Relaxed structures from a DFT study of Te on S's site in free-standing monolayer 1T-ZrS2

They can include metastable forms and reference structures, such as a clean host or a free molecule. Learned potentials proposed many of the starting structures, and made any amorphous part.

A slab (S71TeZr36, charge +2), relaxed in r2SCAN+rVV10:
108
Lattice="22.0701 0 0 -11.035 19.1132 0 0 0 19" pbc="T T F"
S 20.267 0.993 7.75
S 0.083 4.25 7.726
S 18.26 4.265 7.745
S -1.852 7.475 7.781
S 7.354 16.912 7.844
S 11.061 16.859 7.828
S 1.812 1.064 7.906
S 3.816 4.293 7.901
S 1.918 7.448 7.884
S 16.448 7.449 7.919
S -3.708 10.65 7.884
S 3.725 10.614 7.947
S 0.019 10.653 7.873
S 9.198 13.678 7.91
S -1.839 13.842 7.941
S 1.855 13.83 7.943
S 5.527 13.786 7.944
S -7.355 16.984 7.947
S 5.536 1.1 8.034
S 16.605 1.106 7.988
S 14.58 4.294 7.967
S 5.56 7.404 8.047
S 11.023 10.55 8.023
S 7.372 10.553 8.012
S 14.662 10.607 7.97
S -5.532 13.817 7.95
S 12.874 13.764 7.953
S -3.674 17.017 7.992
S 0.004 17.024 7.998
S 3.687 17.017 7.966
S 9.2 1.097 8.08
S 12.869 1.108 8.066
S 7.364 4.243 8.121
S 11.027 4.246 8.138
S 9.197 7.388 8.119
S 12.832 7.401 8.081
Zr -1.88 3.272 8.881
Zr 2.007 3.294 9.11
Zr 16.362 3.314 9.219
Zr -3.683 6.436 9.228
Zr -0.006 6.419 9.211
Zr 11.028 18.944 9.162
Zr 7.409 18.984 9.224
Zr -5.512 9.582 9.338
Zr -1.838 9.591 9.266
Zr 1.831 9.578 9.311
Zr 9.198 15.827 9.272
Zr -7.346 12.724 9.398
Zr 3.673 12.731 9.379
Zr 7.354 12.709 9.402
Zr 11.036 12.702 9.413
Zr -3.675 12.759 9.363
Zr 0.004 12.76 9.356
Zr -5.515 15.925 9.399
Zr -1.835 15.927 9.427
Zr 1.848 15.932 9.404
Zr 5.509 15.881 9.385
Zr 12.897 15.859 9.39
Zr -7.366 19.091 9.369
Zr 3.702 19.106 9.421
Zr 3.692 6.44 9.456
Zr 14.685 6.451 9.515
Zr 9.19 9.537 9.515
Zr 5.526 9.566 9.454
Zr 12.857 9.567 9.48
Zr -3.679 19.092 9.462
Zr 0.005 19.094 9.473
Zr 5.563 3.167 9.555
Zr 9.189 3.184 9.566
Zr 12.811 3.169 9.594
Zr 7.354 6.373 9.576
Zr 11.024 6.374 9.596
S -1.846 5.268 10.535
S 1.754 5.24 10.692
S -3.647 8.472 10.721
S -0.025 8.462 10.704
S 9.204 17.934 10.672
S 19.029 2.003 10.838
S 3.512 2.155 10.789
S 16.636 5.271 10.753
S -5.497 11.671 10.812
S -1.834 11.652 10.766
S 1.826 11.667 10.793
S -7.363 14.862 10.841
S -3.685 14.854 10.837
S 0.015 14.853 10.834
S 3.699 14.864 10.831
S 7.378 14.856 10.792
S 11.019 14.856 10.795
S -9.271 18.066 10.754
S 5.62 18.068 10.778
S 14.837 2.16 10.851
S 5.449 5.311 10.943
S 3.617 8.513 10.853
S 14.768 8.53 10.893
S 5.5 11.691 10.856
S 9.191 11.7 10.882
S 12.887 11.694 10.875
S -5.573 18.048 10.854
S -1.841 18.031 10.898
S 1.892 18.046 10.874
S 7.325 2.087 10.976
S 11.039 2.085 10.994
S 9.182 5.298 11.019
S 12.916 5.318 10.982
S 7.327 8.518 10.956
S 11.045 8.523 10.971
Te -0.609 1.993 11.274

A slab (S71TeZr36), relaxed in r2SCAN+rVV10:
108
Lattice="22.0701 0 0 -11.035 19.1132 0 0 0 19" pbc="T T F"
S 5.504 1.062 7.802
S 9.193 1.062 7.773
S 12.875 1.062 7.773
S 16.565 1.062 7.8
S 7.356 4.245 7.785
S 11.035 4.246 7.773
S 14.714 4.245 7.785
S 3.685 4.251 7.827
S 18.385 4.252 7.826
S -1.832 7.422 7.803
S 1.831 7.422 7.803
S 5.514 7.432 7.785
S 9.194 7.431 7.77
S 12.875 7.431 7.771
S 16.555 7.433 7.785
S -3.677 10.616 7.773
S -0.001 10.615 7.773
S 3.676 10.616 7.772
S 7.355 10.617 7.769
S 11.035 10.618 7.767
S 14.714 10.617 7.77
S -5.518 13.805 7.771
S -1.84 13.804 7.767
S 1.838 13.804 7.766
S 5.517 13.805 7.769
S 9.193 13.805 7.778
S 12.876 13.805 7.779
S -7.362 17.003 7.799
S -3.681 16.992 7.772
S -0.001 16.99 7.766
S 3.68 16.991 7.771
S 7.362 17.002 7.797
S 11.035 16.983 7.821
S 1.808 1.08 7.883
S 20.262 1.081 7.883
S 0 4.212 7.885
Zr 7.361 -0.001 9.216
Zr 11.035 -0.001 9.21
Zr 14.709 -0.001 9.214
Zr 5.53 3.184 9.249
Zr 9.198 3.186 9.216
Zr 12.87 3.186 9.216
Zr 16.536 3.186 9.248
Zr -3.685 6.384 9.249
Zr 7.361 6.373 9.219
Zr 11.035 6.372 9.21
Zr 14.709 6.374 9.22
Zr -5.52 9.559 9.214
Zr -1.841 9.561 9.216
Zr 1.84 9.561 9.215
Zr 5.52 9.56 9.214
Zr 9.196 9.556 9.207
Zr 12.873 9.556 9.208
Zr -7.356 12.739 9.212
Zr -3.678 12.743 9.209
Zr 0 12.744 9.207
Zr 3.677 12.743 9.208
Zr 7.356 12.739 9.209
Zr 11.034 12.737 9.212
Zr -9.19 15.915 9.242
Zr -5.516 15.924 9.213
Zr -1.839 15.927 9.207
Zr 1.837 15.927 9.206
Zr 5.514 15.924 9.211
Zr 9.188 15.917 9.242
Zr 1.88 3.211 9.288
Zr 20.187 3.211 9.289
Zr 0.001 6.384 9.276
Zr 3.686 6.385 9.25
Zr -7.347 19.107 9.274
Zr 7.346 19.108 9.271
Zr 11.035 19.066 9.286
S 11.034 8.496 10.649
S 0 14.866 10.647
S 3.673 14.864 10.649
S 3.727 2.115 10.709
S 7.377 2.116 10.669
S 11.035 2.119 10.654
S 14.693 2.116 10.667
S 18.342 2.114 10.708
S 5.535 5.32 10.677
S 9.201 5.31 10.656
S 12.868 5.31 10.656
S 16.535 5.319 10.676
S -1.858 5.356 10.71
S 1.857 5.356 10.711
S -3.683 8.517 10.668
S 0 8.522 10.677
S 3.682 8.517 10.668
S 7.361 8.5 10.654
S 14.709 8.5 10.654
S -5.515 11.683 10.652
S -1.839 11.687 10.652
S 1.838 11.687 10.651
S 5.515 11.683 10.65
S 9.194 11.676 10.65
S 12.875 11.676 10.651
S 11.035 14.845 10.67
S -7.342 14.851 10.664
S -3.673 14.864 10.651
S 7.34 14.851 10.662
S -9.165 18.01 10.706
S -5.495 18.037 10.675
S -1.835 18.047 10.652
S 1.835 18.047 10.651
S 5.495 18.037 10.673
S 9.164 18.01 10.705
Te 0 2.121 11.234

A slab (S71TeZr36, charge +1, net moment 1 μB), relaxed in r2SCAN+rVV10:
108
Lattice="22.0701 0 0 -11.035 19.1132 0 0 0 19" pbc="T T F"
S 1.824 1.057 7.812
S 20.251 1.07 7.83
S -0.009 4.242 7.803
S 3.75 4.286 7.841
S 18.316 4.276 7.835
S -1.857 7.444 7.826
S 0.007 10.625 7.845
S 11.025 16.909 7.832
S -7.356 16.972 7.83
S 5.531 1.09 7.878
S 9.204 1.088 7.911
S 12.873 1.084 7.916
S 16.541 1.085 7.884
S 14.695 4.25 7.932
S 1.869 7.435 7.863
S 5.537 7.428 7.943
S 12.85 7.421 7.949
S 16.511 7.436 7.885
S -3.697 10.618 7.852
S 3.706 10.615 7.896
S 7.364 10.603 7.943
S 11.018 10.596 7.94
S 14.686 10.6 7.894
S -5.528 13.791 7.853
S -1.837 13.809 7.852
S 1.854 13.809 7.872
S 5.533 13.794 7.902
S 9.19 13.779 7.914
S 12.861 13.764 7.878
S -3.672 16.998 7.854
S 0.008 17.005 7.877
S 3.685 16.997 7.882
S 7.367 16.969 7.872
S 7.361 4.26 7.954
S 11.028 4.256 7.958
S 9.188 7.422 7.976
Zr 1.919 3.239 9.114
Zr 20.157 3.243 9.159
Zr 11.045 19.023 9.172
Zr -3.693 6.409 9.296
Zr -0.014 6.397 9.257
Zr -1.844 9.572 9.271
Zr 1.832 9.571 9.29
Zr 16.545 9.564 9.316
Zr -3.679 12.743 9.288
Zr -0.001 12.749 9.292
Zr 3.675 12.745 9.328
Zr 14.715 12.732 9.315
Zr -9.177 15.895 9.291
Zr -5.509 15.915 9.278
Zr -1.835 15.924 9.297
Zr 1.838 15.927 9.314
Zr 5.511 15.923 9.321
Zr 9.191 15.897 9.346
Zr -7.347 19.086 9.262
Zr -3.672 19.1 9.305
Zr 0.001 19.109 9.339
Zr 3.674 19.108 9.328
Zr 7.343 19.1 9.262
Zr 5.548 3.173 9.376
Zr 9.203 3.184 9.393
Zr 12.866 3.187 9.389
Zr 16.524 3.196 9.363
Zr 3.685 6.409 9.362
Zr 7.36 6.374 9.426
Zr 11.032 6.374 9.419
Zr 14.703 6.381 9.376
Zr 5.521 9.566 9.377
Zr 9.197 9.552 9.409
Zr 12.871 9.555 9.375
Zr 7.355 12.734 9.369
Zr 11.037 12.727 9.36
S 3.592 2.121 10.7
S 18.453 2.126 10.715
S -1.841 5.316 10.678
S 1.8 5.253 10.69
S -3.666 8.505 10.737
S -0.012 8.486 10.714
S -5.506 11.687 10.748
S -1.84 11.677 10.724
S 1.824 11.678 10.745
S -7.346 14.868 10.737
S -3.682 14.866 10.728
S -0.005 14.863 10.742
S -9.191 18.039 10.684
S -5.538 18.044 10.723
S 5.545 18.063 10.747
S 9.217 18.081 10.711
S 7.337 2.092 10.801
S 11.035 2.102 10.816
S 14.731 2.11 10.801
S 5.481 5.294 10.812
S 12.885 5.304 10.833
S 16.577 5.318 10.777
S 3.643 8.498 10.786
S 7.339 8.503 10.843
S 11.041 8.501 10.842
S 14.731 8.506 10.797
S 5.5 11.69 10.8
S 9.196 11.692 10.819
S 12.889 11.69 10.791
S 3.677 14.873 10.762
S 7.354 14.881 10.786
S 11.051 14.875 10.766
S -1.851 18.038 10.755
S 1.846 18.044 10.769
S 9.19 5.293 10.851
Te -0.037 2.094 11.197

A slab (S71TeZr36, charge +2), relaxed in HSE06:
108
Lattice="22.0655 0 0 -11.0328 19.1093 0 0 0 19" pbc="T T F"
S 0.074 4.244 7.726
S 18.264 4.256 7.745
S 20.259 0.993 7.76
S -1.854 7.467 7.772
S 7.351 16.917 7.849
S 11.055 16.857 7.818
S 1.805 1.065 7.895
S 3.817 4.297 7.876
S 14.555 4.305 7.925
S 1.911 7.447 7.868
S 16.449 7.447 7.899
S -3.705 10.646 7.864
S 3.72 10.616 7.929
S 14.659 10.605 7.945
S 0.016 10.651 7.856
S 9.192 13.681 7.897
S -5.531 13.814 7.925
S -1.838 13.839 7.92
S 1.854 13.831 7.928
S 5.524 13.791 7.936
S 12.868 13.764 7.932
S -7.357 16.982 7.926
S 5.533 1.101 8.009
S 12.867 1.105 8.046
S 16.612 1.104 7.99
S 5.555 7.409 8.023
S 7.367 10.559 7.993
S 11.016 10.553 8
S -3.673 17.013 7.967
S 0.006 17.02 7.978
S 3.69 17.018 7.96
S 9.197 1.098 8.053
S 7.359 4.247 8.092
S 11.016 4.251 8.107
S 9.19 7.393 8.093
S 12.824 7.406 8.051
Zr -1.879 3.267 8.897
Zr 2.016 3.3 9.084
Zr 16.327 3.328 9.167
Zr -3.687 6.434 9.214
Zr -0.008 6.416 9.197
Zr -1.839 9.588 9.244
Zr 11.03 18.934 9.152
Zr 7.415 18.979 9.234
Zr -5.512 9.582 9.307
Zr 1.828 9.578 9.288
Zr -3.674 12.757 9.332
Zr 0.002 12.76 9.331
Zr 9.196 15.824 9.259
Zr -7.362 19.089 9.34
Zr 14.733 -0.002 9.406
Zr 3.692 6.447 9.425
Zr 5.523 9.57 9.425
Zr 12.85 9.571 9.446
Zr -7.345 12.723 9.364
Zr 3.67 12.732 9.357
Zr 7.35 12.71 9.384
Zr 11.032 12.702 9.388
Zr -5.513 15.922 9.365
Zr -1.835 15.925 9.398
Zr 1.847 15.932 9.383
Zr 5.506 15.881 9.379
Zr 12.896 15.855 9.366
Zr -3.679 19.089 9.428
Zr 0.003 19.092 9.442
Zr 5.565 3.171 9.523
Zr 9.182 3.186 9.529
Zr 7.35 6.376 9.543
Zr 14.671 6.461 9.478
Zr 9.185 9.539 9.487
Zr 12.793 3.173 9.556
Zr 11.014 6.378 9.561
S -1.847 5.27 10.522
S 1.762 5.241 10.661
S 16.614 5.267 10.711
S -3.652 8.473 10.692
S -0.026 8.464 10.676
S -1.836 11.653 10.733
S 9.211 17.922 10.662
S -9.26 18.058 10.726
S 3.517 2.158 10.752
S 14.822 2.177 10.809
S 3.616 8.514 10.82
S -5.497 11.67 10.774
S 1.822 11.666 10.761
S 5.495 11.688 10.826
S 12.886 11.692 10.838
S 11.021 14.85 10.768
S -7.357 14.857 10.803
S -3.686 14.852 10.798
S 0.011 14.852 10.802
S 3.691 14.861 10.807
S 7.376 14.851 10.773
S -5.569 18.045 10.815
S 1.885 18.047 10.845
S 5.611 18.067 10.765
S 19.061 1.992 10.853
S 7.324 2.089 10.935
S 5.45 5.313 10.904
S 12.905 5.321 10.938
S 7.323 8.518 10.92
S 11.041 8.523 10.932
S 14.759 8.531 10.853
S 9.189 11.697 10.851
S -1.844 18.03 10.859
S 11.029 2.089 10.953
S 9.176 5.299 10.977
Te -0.598 1.973 11.274

A slab (S71TeZr36, charge -1, net moment 1 μB), relaxed in r2SCAN+rVV10:
108
Lattice="22.0701 0 0 -11.035 19.1132 0 0 0 19" pbc="T T F"
S 9.189 1.06 7.75
S 12.878 1.06 7.748
S 11.034 4.245 7.739
S 9.191 7.43 7.742
S 12.876 7.43 7.743
S -3.676 10.614 7.749
S 0 10.61 7.748
S 7.353 10.619 7.741
S 11.033 10.622 7.743
S 14.714 10.619 7.739
S -5.52 13.808 7.749
S -1.841 13.803 7.739
S 1.84 13.802 7.74
S 5.518 13.808 7.75
S -3.686 16.994 7.748
S -0.001 16.99 7.739
S 3.685 16.993 7.747
S 5.496 1.061 7.793
S 16.571 1.061 7.792
S 3.673 4.245 7.814
S 7.349 4.243 7.765
S 14.719 4.244 7.764
S 18.394 4.245 7.811
S -1.831 7.415 7.792
S 1.828 7.415 7.793
S 5.509 7.428 7.766
S 16.558 7.428 7.764
S 3.674 10.614 7.751
S 9.195 13.81 7.766
S 12.873 13.81 7.765
S -7.367 17.007 7.793
S 7.366 17.006 7.793
S 11.033 16.993 7.813
S 1.806 1.08 7.898
S 20.263 1.079 7.897
S 0.001 4.21 7.897
Zr 7.357 0 9.204
Zr 11.034 -0.001 9.184
Zr 14.71 0 9.199
Zr 5.525 3.186 9.239
Zr 9.195 3.185 9.192
Zr 12.871 3.186 9.191
Zr 16.539 3.186 9.239
Zr -3.683 6.379 9.239
Zr 3.685 6.377 9.241
Zr 7.36 6.372 9.194
Zr 11.034 6.371 9.182
Zr 14.71 6.373 9.196
Zr -5.52 9.557 9.189
Zr -1.841 9.557 9.2
Zr 1.84 9.556 9.202
Zr 5.517 9.557 9.194
Zr 9.195 9.556 9.182
Zr 12.872 9.556 9.181
Zr -7.358 12.74 9.192
Zr -3.68 12.741 9.184
Zr -0.001 12.741 9.182
Zr 3.677 12.741 9.187
Zr 7.357 12.741 9.192
Zr 11.033 12.739 9.196
Zr -9.192 15.919 9.236
Zr -5.519 15.926 9.201
Zr -1.841 15.927 9.181
Zr 1.839 15.927 9.181
Zr 5.517 15.924 9.2
Zr 9.192 15.92 9.242
Zr 3.684 -0.002 9.276
Zr 1.878 3.21 9.312
Zr 20.183 3.209 9.306
Zr 0.001 6.378 9.273
Zr 7.347 19.108 9.273
Zr 11.035 19.064 9.312
S 11.034 2.117 10.63
S 9.202 5.31 10.631
S 12.866 5.31 10.631
S 7.361 8.499 10.632
S 11.034 8.494 10.628
S 14.707 8.5 10.631
S -5.514 11.682 10.629
S -1.839 11.69 10.63
S 1.837 11.691 10.631
S 5.512 11.682 10.631
S 9.193 11.672 10.633
S 12.875 11.672 10.631
S -3.669 14.86 10.63
S -0.001 14.865 10.627
S 3.667 14.861 10.631
S -1.831 18.044 10.631
S 1.83 18.044 10.63
S 3.738 2.114 10.718
S 7.382 2.117 10.66
S 14.686 2.116 10.659
S 18.331 2.115 10.715
S 5.54 5.322 10.667
S 16.528 5.321 10.665
S -1.863 5.364 10.716
S 1.859 5.365 10.718
S -3.687 8.52 10.659
S -0.001 8.527 10.668
S 3.684 8.52 10.661
S -7.339 14.846 10.659
S 7.336 14.846 10.66
S 11.035 14.838 10.666
S -9.159 18.003 10.717
S -5.49 18.033 10.669
S 5.488 18.035 10.667
S 9.157 18.004 10.717
Te 0 2.125 11.261

A slab (S71TeZr36, charge -2), relaxed in r2SCAN+rVV10:
108
Lattice="22.0701 0 0 -11.035 19.1132 0 0 0 19" pbc="T T F"
S 11.031 4.243 7.739
S 9.187 7.428 7.747
S 12.872 7.428 7.746
S 7.351 10.616 7.736
S 11.031 10.619 7.745
S 14.712 10.617 7.736
S 5.513 13.805 7.749
S -3.687 16.993 7.749
S 3.677 16.99 7.744
S 5.497 1.06 7.792
S 9.188 1.06 7.756
S 12.873 1.06 7.751
S 16.567 1.061 7.786
S 3.669 4.243 7.804
S 7.347 4.244 7.77
S 14.716 4.244 7.765
S 18.394 4.244 7.798
S -1.832 7.418 7.793
S 1.827 7.418 7.793
S 5.509 7.426 7.77
S 16.554 7.429 7.765
S -3.677 10.615 7.757
S -0.003 10.611 7.752
S 3.672 10.614 7.756
S -5.519 13.806 7.755
S -1.843 13.802 7.752
S 1.835 13.801 7.75
S 9.194 13.808 7.761
S 12.872 13.807 7.762
S -7.366 17.005 7.791
S -0.005 16.99 7.75
S 7.362 17.003 7.785
S 11.032 16.992 7.794
S 1.809 1.078 7.893
S 20.257 1.078 7.89
S -0.002 4.215 7.894
Zr 7.353 0.002 9.211
Zr 11.032 0 9.195
Zr 14.711 0.002 9.2
Zr 5.516 3.185 9.242
Zr 9.191 3.184 9.199
Zr 12.872 3.185 9.196
Zr 16.544 3.188 9.24
Zr -3.681 6.377 9.238
Zr 3.681 6.372 9.244
Zr 7.355 6.369 9.2
Zr 11.032 6.368 9.189
Zr 14.71 6.37 9.196
Zr -1.843 9.556 9.21
Zr 1.839 9.553 9.211
Zr 5.515 9.555 9.199
Zr 9.192 9.554 9.187
Zr 12.869 9.554 9.186
Zr 16.548 9.554 9.195
Zr -3.683 12.74 9.197
Zr -0.003 12.739 9.196
Zr 3.675 12.74 9.195
Zr 7.356 12.741 9.192
Zr 11.032 12.739 9.193
Zr 14.709 12.74 9.194
Zr -9.193 15.921 9.235
Zr -5.52 15.926 9.206
Zr -1.844 15.928 9.194
Zr 1.838 15.928 9.194
Zr 5.517 15.924 9.198
Zr 9.193 15.92 9.237
Zr 1.873 3.208 9.313
Zr 20.183 3.209 9.308
Zr 0 6.376 9.272
Zr -7.356 19.11 9.272
Zr 7.345 19.107 9.262
Zr 11.03 19.061 9.303
S 11.033 2.117 10.638
S 9.197 5.308 10.641
S 12.866 5.309 10.639
S 7.358 8.497 10.64
S 11.031 8.493 10.641
S 14.705 8.496 10.637
S -5.519 11.68 10.638
S -1.844 11.687 10.644
S 1.837 11.688 10.644
S 5.512 11.682 10.636
S 9.191 11.674 10.635
S 12.871 11.673 10.635
S -3.675 14.86 10.642
S -0.004 14.865 10.646
S 3.669 14.86 10.638
S -1.834 18.046 10.643
S 1.829 18.046 10.639
S 3.731 2.111 10.718
S 7.376 2.117 10.674
S 14.687 2.115 10.668
S 18.331 2.11 10.712
S 5.535 5.319 10.675
S 16.527 5.319 10.667
S -1.864 5.363 10.717
S 1.855 5.362 10.72
S -3.691 8.515 10.672
S -0.003 8.523 10.675
S 3.684 8.516 10.674
S -7.346 14.846 10.669
S 7.336 14.847 10.665
S 11.032 14.839 10.664
S -9.163 18.001 10.715
S -5.496 18.034 10.673
S 5.49 18.034 10.667
S 9.154 18.003 10.711
Te -0.005 2.119 11.264

A slab (S71TeZr36, charge -2, net moment 2 μB), relaxed in r2SCAN+rVV10:
108
Lattice="22.0701 0 0 -11.035 19.1132 0 0 0 19" pbc="T T F"
S 9.191 1.061 7.748
S 11.036 4.247 7.744
S 9.193 7.433 7.747
S 12.876 7.432 7.745
S -3.676 10.615 7.743
S 0.001 10.613 7.747
S 3.676 10.617 7.746
S 7.356 10.623 7.747
S 11.034 10.624 7.745
S 14.714 10.621 7.743
S -5.521 13.809 7.747
S -1.84 13.804 7.741
S 1.841 13.804 7.741
S -3.685 16.995 7.748
S 0.001 16.992 7.738
S 5.498 1.062 7.79
S 12.881 1.061 7.755
S 16.571 1.062 7.794
S 3.674 4.246 7.809
S 7.35 4.244 7.759
S 14.72 4.244 7.764
S 18.395 4.245 7.813
S -1.831 7.415 7.786
S 1.83 7.416 7.789
S 5.511 7.43 7.761
S 16.557 7.428 7.766
S 5.521 13.811 7.758
S 9.196 13.812 7.771
S 12.872 13.812 7.771
S -7.369 17.006 7.788
S 3.687 16.995 7.756
S 7.366 17.006 7.794
S 11.034 16.996 7.818
S 1.804 1.078 7.893
S 20.263 1.079 7.901
S -0.001 4.21 7.887
Zr 7.357 0.002 9.205
Zr 11.033 0.001 9.191
Zr 14.71 0 9.211
Zr 5.523 3.186 9.237
Zr 9.195 3.185 9.194
Zr 12.872 3.186 9.197
Zr 16.542 3.186 9.246
Zr -3.682 6.379 9.24
Zr 3.684 6.376 9.238
Zr 7.358 6.371 9.195
Zr 11.034 6.37 9.188
Zr 14.71 6.372 9.2
Zr -1.841 9.556 9.198
Zr 1.84 9.556 9.202
Zr 5.517 9.557 9.196
Zr 9.194 9.556 9.19
Zr 12.872 9.556 9.189
Zr 16.55 9.556 9.192
Zr -7.358 12.741 9.196
Zr -3.68 12.742 9.187
Zr -0.001 12.741 9.184
Zr 3.677 12.741 9.193
Zr 7.356 12.742 9.202
Zr 11.033 12.74 9.205
Zr -9.192 15.921 9.244
Zr -5.519 15.927 9.202
Zr -1.841 15.928 9.184
Zr 1.838 15.928 9.189
Zr 5.516 15.925 9.212
Zr 9.192 15.921 9.25
Zr 3.684 -0.001 9.273
Zr 1.878 3.209 9.307
Zr 20.185 3.21 9.31
Zr 0.002 6.377 9.27
Zr 7.346 19.109 9.276
Zr 11.033 19.064 9.317
S 11.033 2.117 10.642
S 9.199 5.309 10.64
S 12.865 5.309 10.639
S 7.359 8.497 10.643
S 11.033 8.492 10.636
S 14.709 8.499 10.642
S -5.515 11.68 10.634
S -1.84 11.689 10.636
S 1.834 11.688 10.635
S 5.51 11.68 10.642
S 9.191 11.671 10.643
S 12.877 11.672 10.643
S -3.671 14.86 10.639
S -0.004 14.863 10.631
S 3.666 14.86 10.646
S -1.834 18.043 10.635
S 1.828 18.044 10.643
S 3.736 2.114 10.722
S 7.378 2.116 10.661
S 14.686 2.116 10.667
S 18.332 2.115 10.727
S 5.536 5.32 10.668
S 16.53 5.322 10.674
S -1.863 5.364 10.717
S 1.859 5.363 10.719
S -3.686 8.518 10.66
S -0.002 8.526 10.673
S 3.681 8.516 10.661
S -7.339 14.846 10.664
S 7.336 14.846 10.671
S 11.035 14.839 10.681
S -9.159 18.004 10.721
S -5.491 18.034 10.673
S 5.488 18.035 10.678
S 9.157 18.005 10.727
Te 0 2.126 11.262

A slab (S71TeZr36, charge +2, net moment 2 μB), relaxed in HSE06:
108
Lattice="22.0655 0 0 -11.0328 19.1093 0 0 0 19" pbc="T T F"
S 1.846 1.056 7.76
S 20.217 1.055 7.758
S -0.001 4.255 7.758
S 3.837 4.338 7.86
S 18.225 4.339 7.858
S 11.032 16.799 7.861
S 5.569 1.102 7.965
S 16.493 1.102 7.964
S -1.904 7.457 7.965
S 1.901 7.457 7.964
S -0.002 10.623 8.022
S -7.366 16.917 7.967
S 7.363 16.916 7.965
S -3.673 16.981 8.023
S 3.67 16.981 8.021
S 9.208 1.101 8.078
S 12.854 1.101 8.078
S 7.395 4.286 8.116
S 14.668 4.287 8.115
S 5.571 7.446 8.116
S 16.491 7.446 8.116
S -3.723 10.609 8.08
S 3.719 10.609 8.079
S 9.208 13.744 8.118
S 12.855 13.744 8.118
S -5.545 13.766 8.081
S -1.851 13.794 8.053
S 1.847 13.794 8.052
S 5.542 13.766 8.079
S -0.002 16.996 8.052
S 11.031 4.284 8.166
S 9.209 7.44 8.214
S 12.854 7.44 8.215
S 7.387 10.597 8.167
S 11.031 10.597 8.216
S 14.676 10.597 8.168
Zr 1.987 3.271 8.988
Zr 20.076 3.27 8.985
Zr 11.032 18.936 8.988
Zr -0.001 6.393 9.254
Zr -7.336 19.096 9.256
Zr 7.332 19.096 9.253
Zr -1.835 9.57 9.444
Zr 1.832 9.57 9.443
Zr -5.502 15.919 9.445
Zr 5.499 15.919 9.443
Zr -3.668 19.096 9.443
Zr 3.665 19.096 9.442
Zr 5.574 3.183 9.469
Zr 16.489 3.184 9.467
Zr -3.708 6.421 9.467
Zr 3.705 6.421 9.468
Zr -3.674 12.741 9.499
Zr -0.001 12.745 9.475
Zr 3.671 12.741 9.498
Zr -9.165 15.873 9.47
Zr -1.835 15.92 9.475
Zr 1.832 15.92 9.474
Zr 9.163 15.873 9.469
Zr -0.002 19.103 9.497
Zr 9.209 3.184 9.569
Zr 12.854 3.184 9.569
Zr 7.368 6.377 9.622
Zr 14.694 6.377 9.622
Zr -5.526 9.568 9.571
Zr 5.523 9.568 9.57
Zr -7.348 12.724 9.572
Zr 7.345 12.725 9.571
Zr 11.031 12.722 9.625
Zr 11.031 6.374 9.661
Zr 9.197 9.551 9.662
Zr 12.865 9.551 9.662
S 3.513 2.139 10.676
S 18.55 2.138 10.674
S -1.773 5.157 10.674
S 1.77 5.158 10.675
S -9.291 18.18 10.677
S 9.287 18.181 10.676
S -0.001 8.402 10.811
S -5.596 18.092 10.812
S 5.593 18.092 10.81
S 7.301 2.096 10.928
S 14.762 2.096 10.927
S 5.447 5.268 10.932
S 16.616 5.267 10.932
S -3.63 8.459 10.928
S 3.627 8.46 10.928
S -1.828 11.655 10.906
S 1.826 11.655 10.906
S -7.36 14.921 10.93
S -3.691 14.883 10.907
S -0.001 14.862 10.908
S 3.689 14.883 10.905
S 7.357 14.921 10.928
S 11.031 14.941 10.934
S -1.864 18.047 10.905
S 1.862 18.047 10.905
S 11.031 2.093 10.982
S 9.173 5.276 11.048
S 12.889 5.276 11.048
S 7.318 8.491 11.049
S 14.745 8.49 11.049
S -5.492 11.691 10.984
S 5.489 11.692 10.983
S 9.175 11.708 11.05
S 11.031 8.492 11.096
S 12.887 11.708 11.05
Te -0.006 2.122 11.242
